Relaxed structures from a DFT study of Mo at the coincidence interface of Ru(0001) with Si-terminated 3C-SiC(111)

They can include metastable forms and reference structures, such as a clean host or a free molecule. Learned potentials proposed many of the starting structures, and made any amorphous part.

A slab (C36MoRu84Si36, net moment 4.6 μB), relaxed in r2SCAN with the first 30 atoms held:
157
Lattice="8.1126 4.6838 0 -8.1126 4.6838 0 0 0 35.72" pbc="T T F"
Si 0.049 0.054 14.022
Si -2.673 1.611 14.022
Si 2.736 1.611 14.022
Si -5.365 3.158 14.022
Si 0.044 3.159 14.022
Si 5.453 3.158 14.022
Si -2.655 4.737 14.022
Si 2.754 4.737 14.022
Si 0.032 6.295 14.022
C 0.943 1.608 14.496
C -1.761 6.291 14.496
C 3.647 6.291 14.496
C -1.761 3.169 14.671
C 3.648 3.169 14.671
C -4.466 4.73 14.707
C 0.943 4.73 14.707
C 6.351 4.73 14.707
C 0.943 7.853 14.671
Ru -1.768 1.61 16.535
Ru -5.817 3.943 16.535
Ru -0.408 3.943 16.535
Ru 5 3.943 16.535
Ru -3.108 3.953 16.535
Ru 2.301 3.953 16.535
Ru -4.472 6.295 16.535
Ru 0.937 6.294 16.535
Ru -0.404 8.637 16.535
Ru 0.943 1.608 16.589
Ru -1.761 6.291 16.589
Ru 3.647 6.291 16.589
Mo 0.936 1.609 4.914
Si 0.042 0.034 6.508
Si -2.644 1.607 6.48
Si 2.739 1.606 6.485
Si -5.375 3.185 6.477
Si 0.037 3.186 6.517
Si 5.446 3.167 6.496
Si -2.668 4.734 6.495
Si 2.737 4.714 6.478
Si 0.039 6.293 6.494
C 3.649 6.291 7.048
C 0.924 1.613 7.147
C -1.766 3.179 7.087
C 3.647 3.162 7.086
C -4.466 4.737 7.088
C 0.941 4.739 7.091
C 6.35 4.721 7.087
C -1.762 6.292 7.084
C 0.941 7.848 7.09
Si 0.941 1.608 9.004
Si -1.762 3.171 8.999
Si 3.647 3.167 8.997
Si -4.466 4.732 8.999
Si 0.943 4.731 9.002
Si 6.351 4.728 8.999
Si -1.762 6.292 8.993
Si 3.648 6.291 8.974
Si 0.943 7.853 9.001
C -0.859 1.608 9.604
C -3.568 3.164 9.595
C 1.843 3.166 9.605
C -6.27 4.734 9.606
C -0.862 4.734 9.603
C 4.545 4.734 9.594
C -3.56 6.292 9.602
C 1.851 6.292 9.596
C -0.861 7.849 9.603
Si -0.858 1.608 11.508
Si -3.567 3.164 11.503
Si 1.844 3.167 11.508
Si -6.27 4.733 11.508
Si -0.862 4.733 11.507
Si 4.546 4.734 11.503
Si -3.561 6.292 11.507
Si 1.85 6.292 11.504
Si -0.861 7.85 11.507
C 0.032 0.035 12.111
C -2.649 1.606 12.109
C 2.761 1.606 12.111
C -5.372 3.183 12.11
C 0.036 3.183 12.111
C 5.444 3.184 12.109
C -2.673 4.717 12.109
C 2.737 4.719 12.11
C 0.058 6.289 12.109
Ru -3.104 2.396 18.617
Ru -0.42 2.393 18.617
Ru 2.305 2.396 18.617
Ru -7.167 4.718 18.618
Ru -4.465 4.731 18.619
Ru -1.759 4.718 18.618
Ru 0.943 4.731 18.619
Ru 3.65 4.718 18.618
Ru 6.351 4.731 18.619
Ru -3.124 7.077 18.617
Ru -0.4 7.08 18.617
Ru 2.284 7.077 18.617
Ru -1.761 1.608 20.745
Ru -5.819 3.949 20.746
Ru -3.114 3.949 20.745
Ru -0.41 3.949 20.746
Ru 2.295 3.949 20.745
Ru 4.998 3.949 20.746
Ru -4.465 6.291 20.745
Ru 0.943 6.291 20.745
Ru -0.409 8.633 20.745
Ru 0.942 1.607 20.758
Ru -1.762 6.291 20.758
Ru 3.646 6.291 20.758
Ru -3.111 2.389 22.889
Ru -0.413 2.389 22.889
Ru 2.297 2.389 22.889
Ru -7.171 4.726 22.889
Ru -4.467 4.73 22.895
Ru -1.763 4.726 22.889
Ru 0.942 4.73 22.895
Ru 3.646 4.726 22.889
Ru 6.35 4.729 22.895
Ru -3.117 7.073 22.889
Ru -0.407 7.073 22.889
Ru 2.291 7.073 22.889
Ru -1.762 1.608 25.026
Ru 0.942 1.607 25.025
Ru -5.818 3.949 25.027
Ru -3.113 3.949 25.026
Ru -0.41 3.949 25.027
Ru 2.295 3.949 25.026
Ru 4.998 3.949 25.027
Ru -4.466 6.292 25.026
Ru -1.762 6.291 25.025
Ru 0.942 6.292 25.026
Ru 3.646 6.291 25.025
Ru -0.409 8.633 25.026
Ru -3.112 2.389 27.162
Ru -0.408 2.389 27.162
Ru 2.296 2.389 27.162
Ru -7.168 4.731 27.163
Ru -4.464 4.731 27.165
Ru -1.76 4.731 27.163
Ru 0.945 4.731 27.165
Ru 3.648 4.731 27.163
Ru 6.353 4.731 27.165
Ru -3.112 7.073 27.162
Ru -0.408 7.072 27.162
Ru 2.297 7.073 27.162
Ru -1.759 1.609 29.208
Ru 0.944 1.608 29.21
Ru -3.111 3.949 29.208
Ru 2.297 3.949 29.208
Ru -5.817 3.95 29.208
Ru -0.408 3.95 29.208
Ru 5 3.95 29.208
Ru -4.463 6.293 29.208
Ru -1.76 6.292 29.21
Ru 0.945 6.293 29.208
Ru 3.648 6.292 29.21
Ru -0.407 8.633 29.208
